Relaxed structures: F-43m SiGe(110) on Pm-3m KZnF3(110)

1 cell of SiGe(110) on 1 of KZnF3(110), with [1-10] along [001]; the film is strained by +3.2% and +3.2% in the plane and −1.6% along its normal. The learned potential PET-MAD placed the film on the substrate, for up to three pairs of terminations. DFT then relaxed up to 6 Å on each side of the interface, with the rest of the substrate held and the rest of the film rigid, and the same atoms of each slab alone.

The interface (F21Ge12H2K7Si12Zn7), relaxed in r2SCAN+rVV10:
61
Lattice="4.0344 0 0 0 5.7055 0 0 0 57.6" pbc="T T F"
F 2.018 4.292 7.054
K 4.034 5.515 8.131
F 4.032 2.564 8.212
Zn 2.015 2.871 8.27
F 2.017 1.279 9.464
F 2.014 4.135 9.813
F 0 0.022 11.06
K 0 2.811 11.086
Zn 2.017 5.703 11.056
F 2.017 1.426 12.491
F 2.017 4.279 12.491
K 0 0 13.917
F 0 2.853 13.917
Zn 2.017 2.853 13.917
F 2.017 1.426 15.344
F 2.017 4.279 15.344
F 0 0 16.77
Zn 2.017 0 16.77
K 0 2.853 16.77
F 2.017 1.426 18.196
F 2.017 4.279 18.196
K 0 0 19.623
F 0 2.853 19.623
Zn 2.017 2.853 19.623
F 2.017 1.426 21.049
F 2.017 4.279 21.049
F 0 0.002 22.362
Zn 2.017 0.001 22.464
K 0 2.885 22.474
F 2.017 1.475 23.889
F 2.017 4.365 23.997
K 0.001 0.163 24.922
F 4.033 2.898 25.111
Zn 2.016 2.822 25.52
F 4.024 5.155 27.156
Ge 2.01 2.785 28.033
Si 4.027 4.09 28.415
Si 2.009 1.327 30.009
Ge 4.026 5.662 30.183
Ge 2.009 2.78 31.983
Si 4.026 4.181 32.062
Si 2.01 1.337 33.961
Ge 4.027 5.647 33.96
Ge 2.01 2.794 35.884
Si 4.027 4.19 35.885
Si 2.01 1.337 37.809
Ge 4.027 5.647 37.808
Ge 2.01 2.794 39.732
Si 4.027 4.19 39.733
Si 2.01 1.337 41.657
Ge 4.027 5.647 41.656
Ge 2.01 2.794 43.581
Si 4.027 4.19 43.581
Si 2.014 1.34 45.508
Ge 4.032 5.646 45.503
Ge 2.018 2.803 47.426
Si 0.001 4.184 47.428
Si 2.019 1.312 49.301
Ge 0.001 5.688 49.286
H 2.02 2.118 50.559
H 0.003 4.864 50.585

The strained slab of F-43m SiGe(110) alone (Ge12H2Si12), relaxed in r2SCAN+rVV10:
26
Lattice="4.0344 0 0 0 5.7055 0 0 0 35.84" pbc="T T F"
Ge 2.008 2.707 6.658
Si 4.026 3.828 7.392
Ge 4.026 0.047 8.733
Si 2.009 1.398 8.708
Ge 2.008 2.795 10.664
Si 4.025 4.191 10.651
Si 2.007 1.345 12.597
Ge 4.024 5.655 12.596
Ge 2.006 2.802 14.52
Si 4.024 4.197 14.521
Si 2.007 1.345 16.445
Ge 4.024 5.655 16.445
Ge 2.006 2.802 18.369
Si 4.024 4.197 18.369
Si 2.007 1.345 20.293
Ge 4.024 5.655 20.293
Ge 2.006 2.802 22.217
Si 4.024 4.197 22.217
Si 2.01 1.347 24.144
Ge 4.029 5.653 24.14
Ge 2.015 2.81 26.062
Si 4.033 4.191 26.064
Si 2.016 1.32 27.937
Ge 4.033 5.695 27.922
H 2.017 2.126 29.195
H 4.034 4.871 29.222
